Relaxed structures from a DFT study of an adlayer of NH on Si-terminated Mo3Si(110)

They can include metastable forms and reference structures, such as a clean host or a free molecule. Learned potentials proposed many of the starting structures, and made any amorphous part.

A slab (H20Mo48N20Si24), relaxed in rev-vdW-DF2 with the first 32 atoms held:
112
Lattice="11.9807 0 0 -3.9936 11.2955 0 0 0 22.5" pbc="T T F"
Si 5.99 0 6
Si 9.984 1.412 6
Si 1.997 2.824 6
Si 5.99 4.236 6
Si -1.997 5.648 6
Si 1.997 7.06 6
Si 5.99 8.472 6
Si -1.997 9.884 6
Mo 0.499 0.706 6.865
Mo 3.494 0.706 6.865
Mo -0.499 3.53 6.865
Mo 8.486 3.53 6.865
Mo 4.493 6.354 6.865
Mo 7.488 6.354 6.865
Mo 0.499 9.178 6.865
Mo 3.494 9.178 6.865
Mo 7.987 0.706 7.729
Mo 5.99 2.118 7.729
Mo 3.994 3.53 7.729
Mo 1.997 4.942 7.729
Mo 0 6.354 7.729
Mo -1.997 7.766 7.729
Mo 7.987 9.178 7.729
Mo 5.99 10.589 7.729
Mo 1.498 2.118 8.594
Mo 10.483 2.118 8.594
Mo 6.489 4.942 8.594
Mo 9.485 4.942 8.594
Mo 2.496 7.766 8.594
Mo 5.491 7.766 8.594
Mo -1.498 10.589 8.594
Mo 1.498 10.589 8.594
Si 4.01 5.658 9.443
Si 4.038 9.883 9.403
Si -3.988 11.288 9.431
Si 4.005 1.444 9.46
Si 8.014 2.787 9.458
Si -0.009 4.239 9.492
Si 7.973 7.075 9.458
Si -0.024 8.435 9.479
Mo 6.506 0.723 10.278
Mo -2.471 9.149 10.344
Mo 9.487 0.637 10.366
Mo 5.481 3.499 10.379
Mo 2.546 3.593 10.408
Mo 1.429 6.314 10.378
Mo -1.485 6.37 10.39
Mo 6.559 9.222 10.352
Mo 2.008 0.707 11.034
Mo 1.99 9.184 11.027
Mo 0.019 2.111 11.088
Mo 7.984 4.888 11.076
Mo 3.97 7.759 11.081
Mo 0.038 10.607 11.11
Mo 9.954 3.473 11.424
Mo 6.055 6.331 11.39
Mo 4.301 10.47 12.043
Mo 7.395 2.014 12.109
Mo 3.564 5.191 12.078
Mo 8.524 7.707 12.08
Mo 4.544 1.957 12.185
Mo 7.769 10.689 12.162
Mo 0.582 4.934 12.344
Mo -0.546 7.767 12.273
Si 5.963 8.74 12.704
Si 10.13 1.103 12.798
N 0.675 2.803 12.945
N 4.631 0.047 13.045
N 1.665 0.129 12.985
Si 2.387 3.027 13.079
N 3.441 7.094 13.06
N 6.774 7.309 13.144
Si -1.895 9.767 13.113
N 9.149 2.44 13.185
Si 6.689 4.274 13.248
N -1.262 4.456 13.244
N 5.282 5.298 13.216
Si 9.212 5.362 13.249
Si 1.916 7.893 13.27
Si 2.089 10.458 13.334
N 7.342 0.376 13.52
N 8.478 9.229 13.541
N 6.029 2.702 13.6
N 2.297 4.67 13.638
N 0.672 6.68 13.601
N -2.139 6.931 13.566
H 3.959 0.088 13.821
H 1.759 0.756 13.798
H 0.159 2.599 13.812
H 4.092 7.37 13.812
N 5.003 9.541 13.832
N 10.93 0.259 14.041
H -1.176 3.76 13.99
H 5.192 5.948 14.003
H 6.868 6.823 14.039
N 3.333 2.043 14.075
H 9.053 2.93 14.08
N -0.673 9.097 14.056
H 7.887 0.433 14.388
N 7.949 4.835 14.374
H 6.144 2.19 14.479
H 0.223 6.579 14.518
H -2.283 7.399 14.465
H 8.045 9.144 14.465
N 2.091 9.155 14.497
H 5.473 10.178 14.495
H 11.637 0.722 14.622
H 2.353 5.121 14.551
H 3.847 2.577 14.785
H -0.917 8.603 14.92
H 1.37 9.198 15.22
H 7.946 4.838 15.398

A slab (H21Mo48N21Si24), relaxed in rev-vdW-DF2 with the first 32 atoms held:
114
Lattice="11.9807 0 0 -3.9936 11.2955 0 0 0 22.5" pbc="T T F"
Si 5.99 0 6
Si 9.984 1.412 6
Si 1.997 2.824 6
Si 5.99 4.236 6
Si -1.997 5.648 6
Si 1.997 7.06 6
Si 5.99 8.472 6
Si -1.997 9.884 6
Mo 0.499 0.706 6.865
Mo 3.494 0.706 6.865
Mo -0.499 3.53 6.865
Mo 8.486 3.53 6.865
Mo 4.493 6.354 6.865
Mo 7.488 6.354 6.865
Mo 0.499 9.178 6.865
Mo 3.494 9.178 6.865
Mo 7.987 0.706 7.729
Mo 5.99 2.118 7.729
Mo 3.994 3.53 7.729
Mo 1.997 4.942 7.729
Mo 0 6.354 7.729
Mo -1.997 7.766 7.729
Mo 7.987 9.178 7.729
Mo 5.99 10.589 7.729
Mo 1.498 2.118 8.594
Mo 10.483 2.118 8.594
Mo 6.489 4.942 8.594
Mo 9.485 4.942 8.594
Mo 2.496 7.766 8.594
Mo 5.491 7.766 8.594
Mo -1.498 10.589 8.594
Mo 1.498 10.589 8.594
Si 0.011 0.003 9.447
Si 4.013 5.662 9.44
Si 7.95 7.071 9.446
Si 4.028 9.891 9.404
Si 4.004 1.411 9.504
Si 8.012 2.79 9.461
Si 0.005 4.228 9.483
Si -0.025 8.473 9.47
Mo 6.497 0.734 10.287
Mo -1.514 6.351 10.315
Mo -2.511 9.128 10.281
Mo 6.548 9.236 10.347
Mo 9.498 0.65 10.369
Mo 5.487 3.507 10.376
Mo 2.562 3.591 10.413
Mo 1.431 6.315 10.358
Mo 1.984 9.226 11.027
Mo 1.998 0.666 11.09
Mo 0.023 2.128 11.091
Mo 8.002 4.904 11.077
Mo 3.976 7.771 11.076
Mo 9.954 3.495 11.421
Mo 6.074 6.36 11.392
Mo -0.031 10.534 11.408
Mo 4.303 10.491 12.037
Mo 7.422 2.043 12.107
Mo 3.574 5.217 12.07
Mo -0.563 7.689 12.075
Mo 8.543 7.755 12.065
Mo 4.562 2.041 12.211
Mo 7.771 10.667 12.178
Mo 0.575 4.962 12.313
Si 5.937 8.743 12.698
Si 10.143 1.121 12.798
N 0.647 2.837 12.96
N 1.556 0.203 13.072
Si 2.363 3.076 13.074
N 3.456 7.111 13.066
N 6.796 7.341 13.144
N -0.713 9.436 13.129
N 4.717 0.216 13.152
N 9.181 2.476 13.18
N -1.264 4.516 13.227
N 5.292 5.33 13.214
Si 1.931 7.909 13.206
Si 6.731 4.34 13.252
Si 9.247 5.47 13.251
Si 2.135 10.544 13.338
N 7.412 0.421 13.541
N 0.649 6.759 13.539
N -2.062 7.043 13.523
N 6.085 2.763 13.596
N 2.267 4.726 13.613
N 8.501 9.245 13.578
H 1.341 1.009 13.661
H 0.118 2.673 13.829
H 4.1 7.395 13.82
H 0.047 9.395 13.834
N 4.963 9.521 13.838
N 10.876 0.246 14.048
H 4.061 0.281 13.953
H -1.184 3.84 13.991
H 5.197 5.987 13.994
H 6.889 6.854 14.039
N 3.383 2.175 14.059
H 9.083 2.971 14.072
Si -2.016 10.111 14.076
H 7.976 0.48 14.396
N 7.989 4.92 14.372
H -2.081 7.546 14.419
H 7.891 9.024 14.372
N 1.918 9.194 14.404
H 6.171 2.262 14.484
H 2.317 5.178 14.526
H 0.186 6.693 14.452
H 5.455 10.171 14.477
H 11.535 0.66 14.715
H 3.857 2.714 14.791
H 7.986 4.933 15.395
H 1.662 9.183 15.392
N -1.498 10.111 15.624
H -2.036 10.443 16.422

A slab (H21Mo48N21Si24), relaxed in rev-vdW-DF2 with the first 32 atoms held:
114
Lattice="11.9807 0 0 -3.9936 11.2955 0 0 0 22.5" pbc="T T F"
Si 5.99 0 6
Si 9.984 1.412 6
Si 1.997 2.824 6
Si 5.99 4.236 6
Si -1.997 5.648 6
Si 1.997 7.06 6
Si 5.99 8.472 6
Si -1.997 9.884 6
Mo 0.499 0.706 6.865
Mo 3.494 0.706 6.865
Mo -0.499 3.53 6.865
Mo 8.486 3.53 6.865
Mo 4.493 6.354 6.865
Mo 7.488 6.354 6.865
Mo 0.499 9.178 6.865
Mo 3.494 9.178 6.865
Mo 7.987 0.706 7.729
Mo 5.99 2.118 7.729
Mo 3.994 3.53 7.729
Mo 1.997 4.942 7.729
Mo 0 6.354 7.729
Mo -1.997 7.766 7.729
Mo 7.987 9.178 7.729
Mo 5.99 10.589 7.729
Mo 1.498 2.118 8.594
Mo 10.483 2.118 8.594
Mo 6.489 4.942 8.594
Mo 9.485 4.942 8.594
Mo 2.496 7.766 8.594
Mo 5.491 7.766 8.594
Mo -1.498 10.589 8.594
Mo 1.498 10.589 8.594
Si 0.005 -0.001 9.441
Si 4.014 5.66 9.447
Si 4.027 9.891 9.405
Si 4.01 1.416 9.502
Si 8.008 2.795 9.462
Si 0.002 4.233 9.482
Si 7.947 7.076 9.453
Si -0.024 8.47 9.467
Mo 6.493 0.731 10.296
Mo -1.518 6.352 10.318
Mo -2.507 9.124 10.283
Mo 9.494 0.653 10.355
Mo 5.482 3.506 10.382
Mo 2.553 3.583 10.412
Mo 1.433 6.312 10.362
Mo 6.535 9.229 10.364
Mo 1.987 9.224 11.025
Mo 2.001 0.667 11.053
Mo 0.028 2.133 11.087
Mo 7.993 4.92 11.079
Mo 3.986 7.778 11.081
Mo 9.952 3.506 11.418
Mo 6.07 6.369 11.412
Mo -0.033 10.537 11.401
Mo 4.324 10.516 12.041
Mo 7.424 2.043 12.106
Mo 3.563 5.187 12.077
Mo -0.568 7.688 12.075
Mo 8.539 7.778 12.084
Mo 4.529 2.044 12.247
Mo 7.77 10.656 12.162
Mo 0.569 4.962 12.318
Si 10.159 1.151 12.762
Si 5.927 8.766 12.754
N 1.567 0.212 13.007
N 0.64 2.833 12.966
Si 2.351 3.07 13.149
N 3.45 7.086 13.055
N -0.723 9.431 13.129
N 4.692 0.212 13.172
N 9.168 2.482 13.171
N -1.267 4.515 13.234
N 5.29 5.33 13.212
N 6.785 7.355 13.169
Si 1.934 7.903 13.185
Si 6.731 4.347 13.252
Si 9.245 5.468 13.251
Si 2.126 10.551 13.29
N 7.388 0.428 13.529
N 0.647 6.771 13.545
N -2.065 7.042 13.522
H 1.157 0.948 13.591
N 6.105 2.769 13.58
N 2.25 4.73 13.625
N 8.501 9.271 13.629
H 0.099 2.6 13.813
H 4.094 7.259 13.837
H 0.026 9.385 13.839
N 5.078 9.646 13.912
H 4.08 0.108 13.998
N 11.058 0.418 13.993
H -1.179 3.83 13.99
H 5.2 5.962 14.014
N 3.438 2.26 14.106
H 9.089 2.963 14.073
H 6.895 6.852 14.054
Si -2.014 10.166 14.054
H 7.956 0.472 14.38
N 7.983 4.936 14.373
H -2.084 7.535 14.421
H 7.887 9.04 14.417
N 2.008 9.199 14.395
H 6.102 2.315 14.498
H 2.321 5.177 14.539
H 0.196 6.696 14.463
H 4.324 9.297 14.513
H 6.521 11.059 14.576
H 3.225 1.435 14.678
H 1.617 9.212 15.341
H 7.997 4.896 15.395
N -1.356 10.416 15.537
H -1.878 10.791 16.329

A slab (H21Mo48N21Si24), relaxed in rev-vdW-DF2 with the first 32 atoms held:
114
Lattice="11.9807 0 0 -3.9936 11.2955 0 0 0 22.5" pbc="T T F"
Si 5.99 0 6
Si 9.984 1.412 6
Si 1.997 2.824 6
Si 5.99 4.236 6
Si -1.997 5.648 6
Si 1.997 7.06 6
Si 5.99 8.472 6
Si -1.997 9.884 6
Mo 0.499 0.706 6.865
Mo 3.494 0.706 6.865
Mo -0.499 3.53 6.865
Mo 8.486 3.53 6.865
Mo 4.493 6.354 6.865
Mo 7.488 6.354 6.865
Mo 0.499 9.178 6.865
Mo 3.494 9.178 6.865
Mo 7.987 0.706 7.729
Mo 5.99 2.118 7.729
Mo 3.994 3.53 7.729
Mo 1.997 4.942 7.729
Mo 0 6.354 7.729
Mo -1.997 7.766 7.729
Mo 7.987 9.178 7.729
Mo 5.99 10.589 7.729
Mo 1.498 2.118 8.594
Mo 10.483 2.118 8.594
Mo 6.489 4.942 8.594
Mo 9.485 4.942 8.594
Mo 2.496 7.766 8.594
Mo 5.491 7.766 8.594
Mo -1.498 10.589 8.594
Mo 1.498 10.589 8.594
Si 3.977 5.648 9.441
Si 4.048 9.893 9.411
Si -3.98 11.29 9.434
Si 3.994 1.394 9.482
Si 8.008 2.808 9.455
Si 0.023 4.253 9.464
Si 8 7.05 9.452
Si -0.049 8.469 9.459
Mo 6.502 0.721 10.29
Mo 5.46 3.484 10.339
Mo -1.479 6.346 10.345
Mo 9.464 0.68 10.361
Mo 2.578 3.596 10.431
Mo 1.46 6.32 10.369
Mo -2.544 9.095 10.398
Mo 6.568 9.255 10.385
Mo 6.004 6.423 11.033
Mo 2.008 9.213 11.026
Mo 1.997 0.704 11.074
Mo -0.006 2.189 11.063
Mo 3.978 7.779 11.066
Mo 7.906 4.87 11.167
Mo 9.956 3.56 11.401
Mo -0.015 10.498 11.379
Mo 7.411 2.07 12.113
Mo -0.434 7.678 12.09
Mo 4.418 10.471 12.063
Mo 7.65 10.978 12.13
Mo 4.493 1.968 12.178
Mo 3.67 5.265 12.171
Mo 8.444 7.437 12.248
Mo 0.678 4.982 12.338
Si 9.968 1.274 12.823
Si 5.89 4.175 12.768
Si -2.309 9.764 12.81
N 0.695 2.834 12.911
N 6.441 7.199 12.925
Si 6.327 8.895 12.905
N 1.488 0.171 13.031
N 4.74 0.167 13.113
Si 2.396 3.071 13.093
N -1.163 4.551 13.143
N 8.251 5.476 13.146
N 3.518 7.163 13.065
N 9.101 2.679 13.205
N -0.694 9.428 13.191
Si 1.99 7.933 13.252
Si 2.186 10.538 13.288
N 7.463 0.4 13.546
N 6.028 2.627 13.531
N 0.75 6.746 13.585
N -1.899 7.172 13.617
N 8.107 9.203 13.599
N 2.305 4.71 13.665
H 6.067 6.557 13.681
H 0.168 2.615 13.771
H -0.998 3.798 13.821
H 7.476 5.527 13.82
H 4.22 7.358 13.787
H 4.069 0.244 13.892
H 1.708 0.74 13.86
N 5.113 5.19 13.909
N 5.089 9.545 13.868
N 10.855 0.46 14.018
H -0.148 9.564 14.049
N 3.299 2.045 14.089
H 9.07 3.173 14.117
Si 9.731 5.522 14.098
H 7.944 0.517 14.445
H -1.821 7.828 14.402
N 1.949 9.238 14.438
H 6.069 2.359 14.515
H 0.297 6.662 14.504
H 11.52 0.967 14.613
H 2.332 5.143 14.588
H 8.049 9.291 14.625
H 5.402 10.233 14.565
H 4.756 4.702 14.739
H 3.805 2.529 14.839
H 2.399 9.19 15.354
N 9.741 4.871 15.594
H 9.264 5.227 16.419

A slab (H21Mo48N21Si24), relaxed in rev-vdW-DF2 with the first 32 atoms held:
114
Lattice="11.9807 0 0 -3.9936 11.2955 0 0 0 22.5" pbc="T T F"
Si 5.99 0 6
Si 9.984 1.412 6
Si 1.997 2.824 6
Si 5.99 4.236 6
Si -1.997 5.648 6
Si 1.997 7.06 6
Si 5.99 8.472 6
Si -1.997 9.884 6
Mo 0.499 0.706 6.865
Mo 3.494 0.706 6.865
Mo -0.499 3.53 6.865
Mo 8.486 3.53 6.865
Mo 4.493 6.354 6.865
Mo 7.488 6.354 6.865
Mo 0.499 9.178 6.865
Mo 3.494 9.178 6.865
Mo 7.987 0.706 7.729
Mo 5.99 2.118 7.729
Mo 3.994 3.53 7.729
Mo 1.997 4.942 7.729
Mo 0 6.354 7.729
Mo -1.997 7.766 7.729
Mo 7.987 9.178 7.729
Mo 5.99 10.589 7.729
Mo 1.498 2.118 8.594
Mo 10.483 2.118 8.594
Mo 6.489 4.942 8.594
Mo 9.485 4.942 8.594
Mo 2.496 7.766 8.594
Mo 5.491 7.766 8.594
Mo -1.498 10.589 8.594
Mo 1.498 10.589 8.594
Si 0.011 -0.001 9.444
Si 4.011 5.665 9.441
Si 7.947 7.077 9.45
Si 4.029 9.889 9.405
Si 4.008 1.411 9.5
Si 8.009 2.793 9.461
Si 0.002 4.232 9.482
Si -0.024 8.469 9.467
Mo 6.501 0.727 10.286
Mo -1.52 6.35 10.315
Mo -2.507 9.126 10.286
Mo 9.493 0.65 10.36
Mo 5.485 3.509 10.375
Mo 2.558 3.589 10.409
Mo 1.429 6.313 10.362
Mo 6.537 9.233 10.367
Mo 1.987 9.223 11.027
Mo 2.002 0.676 11.088
Mo 0.025 2.13 11.087
Mo 7.995 4.914 11.079
Mo 3.983 7.774 11.081
Mo 9.947 3.502 11.418
Mo 6.072 6.368 11.401
Mo -0.033 10.53 11.398
Mo 4.313 10.513 12.044
Mo 7.415 2.046 12.104
Mo 3.568 5.205 12.064
Mo -0.568 7.679 12.075
Mo 8.536 7.769 12.078
Mo 4.556 2.041 12.208
Mo 7.78 10.665 12.169
Mo 0.568 4.955 12.319
Si 5.928 8.765 12.749
Si 10.155 1.145 12.765
N 0.631 2.825 12.965
N 1.583 0.201 13.055
N 4.692 0.211 13.148
Si 2.346 3.05 13.081
N 3.448 7.091 13.062
N -0.715 9.429 13.116
N 9.164 2.476 13.172
N -1.27 4.512 13.232
N 5.289 5.322 13.21
N 6.78 7.351 13.162
Si 1.929 7.901 13.193
Si 6.731 4.337 13.252
Si 9.244 5.47 13.255
Si 2.115 10.549 13.307
N 7.38 0.427 13.534
N -2.068 7.044 13.527
N 6.081 2.763 13.594
N 2.263 4.709 13.606
N 0.648 6.761 13.55
N 8.489 9.262 13.601
H 1.2 0.933 13.661
H 0.109 2.577 13.82
H 4.092 7.267 13.844
H 0.029 9.394 13.831
N 5.071 9.642 13.905
H 4.039 0.284 13.951
N 11.053 0.411 13.995
H -1.18 3.829 13.988
H 5.205 5.964 14.004
H 6.893 6.849 14.047
N 3.394 2.179 14.062
H 9.091 2.959 14.073
Si -2.011 10.115 14.075
H 7.961 0.463 14.378
N 7.98 4.926 14.374
H -2.072 7.543 14.426
H 7.891 9.024 14.401
N 2 9.195 14.408
H 6.166 2.255 14.478
H 2.309 5.153 14.523
H 0.186 6.697 14.464
H 4.327 9.292 14.516
H 6.524 11.051 14.585
H 3.867 2.742 14.777
H 1.558 9.208 15.332
H 7.99 4.907 15.397
N -1.432 10.083 15.605
H -1.938 10.452 16.409

A slab (H22Mo48N22Si24), relaxed in rev-vdW-DF2 with the first 32 atoms held:
116
Lattice="11.9807 0 0 -3.9936 11.2955 0 0 0 22.5" pbc="T T F"
Si 5.99 0 6
Si 9.984 1.412 6
Si 1.997 2.824 6
Si 5.99 4.236 6
Si -1.997 5.648 6
Si 1.997 7.06 6
Si 5.99 8.472 6
Si -1.997 9.884 6
Mo 0.499 0.706 6.865
Mo 3.494 0.706 6.865
Mo -0.499 3.53 6.865
Mo 8.486 3.53 6.865
Mo 4.493 6.354 6.865
Mo 7.488 6.354 6.865
Mo 0.499 9.178 6.865
Mo 3.494 9.178 6.865
Mo 7.987 0.706 7.729
Mo 5.99 2.118 7.729
Mo 3.994 3.53 7.729
Mo 1.997 4.942 7.729
Mo 0 6.354 7.729
Mo -1.997 7.766 7.729
Mo 7.987 9.178 7.729
Mo 5.99 10.589 7.729
Mo 1.498 2.118 8.594
Mo 10.483 2.118 8.594
Mo 6.489 4.942 8.594
Mo 9.485 4.942 8.594
Mo 2.496 7.766 8.594
Mo 5.491 7.766 8.594
Mo -1.498 10.589 8.594
Mo 1.498 10.589 8.594
Si 3.99 5.642 9.439
Si 8.008 7.051 9.445
Si 4.029 9.898 9.393
Si -3.965 11.294 9.448
Si 3.984 1.399 9.497
Si 8.019 2.807 9.459
Si 0.016 4.237 9.477
Si -0.037 8.478 9.461
Mo 6.511 0.75 10.281
Mo 5.477 3.49 10.347
Mo -1.482 6.347 10.341
Mo 6.572 9.26 10.328
Mo 9.5 0.653 10.365
Mo 2.578 3.589 10.443
Mo 1.457 6.32 10.35
Mo -2.532 9.071 10.364
Mo 1.996 9.237 11.025
Mo 1.973 0.643 11.102
Mo 0.016 2.156 11.079
Mo 6.045 6.442 11.055
Mo 3.966 7.782 11.052
Mo 7.943 4.884 11.18
Mo 9.953 3.531 11.379
Mo -0.046 10.535 11.378
Mo 4.302 10.512 12.031
Mo 7.443 2.064 12.123
Mo 3.678 5.288 12.149
Mo -0.489 7.715 12.065
Mo 4.499 1.984 12.192
Mo 7.728 10.655 12.189
Mo 0.666 4.971 12.301
Mo 8.475 7.582 12.268
Si 5.89 8.758 12.663
Si 10.14 1.214 12.789
Si 5.904 4.207 12.767
N 0.686 2.827 12.948
N 6.513 7.237 13.003
N 1.507 0.17 13.069
N 4.703 0.186 13.135
Si 2.388 3.107 13.086
N -1.173 4.547 13.097
N 8.275 5.53 13.12
N 3.514 7.162 13.066
N -0.738 9.468 13.085
N 9.181 2.583 13.184
Si 1.983 7.936 13.228
Si 2.144 10.56 13.337
N 7.428 0.434 13.538
N 6.059 2.661 13.522
N 0.724 6.766 13.536
N 2.291 4.75 13.633
N -1.857 7.191 13.593
N 8.404 9.204 13.645
H 1.312 0.986 13.653
H 6.118 6.597 13.742
H 0.168 2.672 13.828
H -1.013 3.81 13.791
H 7.515 5.574 13.806
H 4.171 7.275 13.846
H 0.008 9.435 13.805
N 4.986 9.594 13.816
H 4.049 0.22 13.937
N 5.101 5.209 13.898
N 10.852 0.301 14.019
N 3.37 2.138 14.036
H 9.153 3.087 14.091
Si 9.757 5.545 14.064
Si -2.072 10.076 14.061
H 7.98 0.497 14.402
H -1.776 7.822 14.409
N 1.929 9.224 14.413
H 5.488 10.254 14.437
H 6.082 2.389 14.506
H 0.289 6.673 14.463
H 7.8 9.053 14.463
H 2.308 5.19 14.554
H 11.474 0.689 14.735
H 4.735 4.712 14.72
H 3.837 2.534 14.855
H 1.688 9.211 15.404
N 9.764 4.855 15.541
N -1.479 10.077 15.58
H 9.351 5.225 16.394
H -2.01 10.281 16.426

A slab (H22Mo48N22Si24), relaxed in rev-vdW-DF2 with the first 32 atoms held:
116
Lattice="11.9807 0 0 -3.9936 11.2955 0 0 0 22.5" pbc="T T F"
Si 5.99 0 6
Si 9.984 1.412 6
Si 1.997 2.824 6
Si 5.99 4.236 6
Si -1.997 5.648 6
Si 1.997 7.06 6
Si 5.99 8.472 6
Si -1.997 9.884 6
Mo 0.499 0.706 6.865
Mo 3.494 0.706 6.865
Mo -0.499 3.53 6.865
Mo 8.486 3.53 6.865
Mo 4.493 6.354 6.865
Mo 7.488 6.354 6.865
Mo 0.499 9.178 6.865
Mo 3.494 9.178 6.865
Mo 7.987 0.706 7.729
Mo 5.99 2.118 7.729
Mo 3.994 3.53 7.729
Mo 1.997 4.942 7.729
Mo 0 6.354 7.729
Mo -1.997 7.766 7.729
Mo 7.987 9.178 7.729
Mo 5.99 10.589 7.729
Mo 1.498 2.118 8.594
Mo 10.483 2.118 8.594
Mo 6.489 4.942 8.594
Mo 9.485 4.942 8.594
Mo 2.496 7.766 8.594
Mo 5.491 7.766 8.594
Mo -1.498 10.589 8.594
Mo 1.498 10.589 8.594
Si 3.99 5.642 9.439
Si 8.008 7.052 9.445
Si 4.029 9.898 9.393
Si -3.965 11.294 9.448
Si 3.985 1.399 9.497
Si 8.019 2.807 9.459
Si 0.016 4.237 9.477
Si -0.038 8.478 9.461
Mo 6.511 0.749 10.281
Mo 5.477 3.49 10.348
Mo -1.482 6.347 10.341
Mo 1.458 6.32 10.35
Mo 6.572 9.26 10.329
Mo 9.5 0.653 10.365
Mo 2.579 3.589 10.443
Mo -2.532 9.071 10.364
Mo 1.996 9.237 11.025
Mo 1.974 0.643 11.102
Mo 0.016 2.156 11.078
Mo 6.045 6.442 11.055
Mo 3.967 7.782 11.052
Mo 7.943 4.885 11.18
Mo 9.953 3.531 11.379
Mo -0.046 10.534 11.378
Mo 4.302 10.512 12.03
Mo 7.443 2.064 12.123
Mo 3.678 5.287 12.149
Mo -0.489 7.715 12.065
Mo 4.5 1.984 12.192
Mo 7.729 10.655 12.189
Mo 0.667 4.971 12.301
Mo 8.476 7.582 12.268
Si 5.891 8.758 12.664
Si 10.142 1.213 12.789
Si 5.905 4.207 12.768
N 0.686 2.827 12.948
N 6.514 7.238 13.003
N 1.508 0.171 13.068
N 4.704 0.186 13.135
Si 2.389 3.108 13.087
N -1.172 4.546 13.097
N 8.276 5.53 13.119
N 3.514 7.162 13.066
N -0.737 9.468 13.085
N 9.182 2.582 13.184
Si 1.984 7.936 13.228
Si 2.145 10.56 13.337
N 7.429 0.434 13.537
N 6.06 2.662 13.523
N 0.725 6.766 13.535
N 2.291 4.75 13.633
N -1.856 7.191 13.593
N 8.406 9.204 13.646
H 1.312 0.986 13.652
H 6.119 6.597 13.742
H 0.167 2.672 13.827
H -1.013 3.809 13.792
H 7.515 5.574 13.806
H 4.172 7.274 13.845
H 0.009 9.434 13.806
N 4.986 9.594 13.817
H 4.049 0.219 13.937
N 5.102 5.209 13.899
N 10.855 0.301 14.018
N 3.371 2.139 14.037
H 9.153 3.086 14.091
Si 9.757 5.544 14.064
Si -2.07 10.078 14.061
H 7.979 0.498 14.401
H -1.775 7.821 14.409
N 1.932 9.224 14.413
H 5.487 10.255 14.438
H 6.085 2.39 14.507
H 0.289 6.673 14.463
H 7.803 9.053 14.464
H 2.309 5.192 14.553
H 11.476 0.69 14.735
H 4.735 4.71 14.72
H 3.838 2.534 14.857
H 1.692 9.21 15.405
N 9.763 4.855 15.54
N -1.476 10.081 15.58
H 9.353 5.224 16.395
H -2.003 10.291 16.426

A slab (H22Mo48N22Si24), relaxed in rev-vdW-DF2 with the first 32 atoms held:
116
Lattice="11.9807 0 0 -3.9936 11.2955 0 0 0 22.5" pbc="T T F"
Si 5.99 0 6
Si 9.984 1.412 6
Si 1.997 2.824 6
Si 5.99 4.236 6
Si -1.997 5.648 6
Si 1.997 7.06 6
Si 5.99 8.472 6
Si -1.997 9.884 6
Mo 0.499 0.706 6.865
Mo 3.494 0.706 6.865
Mo -0.499 3.53 6.865
Mo 8.486 3.53 6.865
Mo 4.493 6.354 6.865
Mo 7.488 6.354 6.865
Mo 0.499 9.178 6.865
Mo 3.494 9.178 6.865
Mo 7.987 0.706 7.729
Mo 5.99 2.118 7.729
Mo 3.994 3.53 7.729
Mo 1.997 4.942 7.729
Mo 0 6.354 7.729
Mo -1.997 7.766 7.729
Mo 7.987 9.178 7.729
Mo 5.99 10.589 7.729
Mo 1.498 2.118 8.594
Mo 10.483 2.118 8.594
Mo 6.489 4.942 8.594
Mo 9.485 4.942 8.594
Mo 2.496 7.766 8.594
Mo 5.491 7.766 8.594
Mo -1.498 10.589 8.594
Mo 1.498 10.589 8.594
Si 3.987 5.642 9.44
Si 8.009 7.051 9.446
Si 4.027 9.897 9.392
Si -3.964 11.292 9.447
Si 3.984 1.397 9.495
Si 8.02 2.805 9.457
Si 0.015 4.239 9.476
Si -0.04 8.475 9.465
Mo 6.509 0.748 10.281
Mo 5.477 3.491 10.343
Mo -1.48 6.35 10.349
Mo 6.57 9.256 10.328
Mo 9.503 0.654 10.365
Mo 2.579 3.587 10.443
Mo 1.456 6.32 10.353
Mo -2.53 9.072 10.364
Mo 1.988 9.233 11.025
Mo 1.976 0.646 11.102
Mo 0.018 2.157 11.075
Mo 6.043 6.439 11.053
Mo 3.965 7.779 11.053
Mo 7.943 4.88 11.175
Mo 9.956 3.532 11.38
Mo -0.053 10.521 11.393
Mo 4.306 10.512 12.019
Mo 7.448 2.065 12.118
Mo -0.497 7.724 12.086
Mo 4.505 1.988 12.182
Mo 3.677 5.278 12.153
Mo 7.723 10.652 12.178
Mo 0.669 4.967 12.304
Mo 8.476 7.576 12.258
Si 5.886 8.754 12.666
Si 10.15 1.221 12.792
Si 5.907 4.208 12.766
N 0.688 2.823 12.948
N 6.514 7.234 12.999
N 1.504 0.172 13.062
N 4.716 0.189 13.125
Si 2.392 3.091 13.097
N -1.17 4.546 13.099
N 8.275 5.526 13.111
N 3.516 7.156 13.066
N -0.741 9.477 13.127
N 9.182 2.583 13.188
Si 1.986 7.931 13.223
Si 2.155 10.556 13.324
N 7.436 0.431 13.531
N 6.063 2.661 13.517
N 0.726 6.761 13.539
H 1.27 0.977 13.646
N 2.293 4.738 13.638
N -1.867 7.19 13.606
N 8.397 9.193 13.623
H 6.122 6.595 13.741
H 0.168 2.662 13.826
H -1.011 3.809 13.794
H 7.515 5.575 13.798
H 4.177 7.266 13.843
H 0.012 9.438 13.84
N 4.973 9.584 13.819
H 4.058 0.271 13.918
N 5.106 5.208 13.9
N 10.861 0.292 13.996
N 3.373 2.123 14.062
H 9.152 3.089 14.094
Si 9.753 5.539 14.065
Si -2.112 10.082 14.075
H 7.993 0.493 14.391
H -1.817 7.818 14.427
N 1.925 9.225 14.412
H 5.487 10.249 14.424
H 6.088 2.387 14.501
H 0.298 6.667 14.469
H 7.819 9.044 14.461
H 2.31 5.178 14.559
H 4.747 4.715 14.727
H 11.461 0.566 14.779
H 3.856 2.598 14.832
H 2.091 9.177 15.417
N 9.743 4.833 15.534
N -1.999 10.041 15.694
H -1.275 10.457 16.276
H 9.336 5.203 16.39
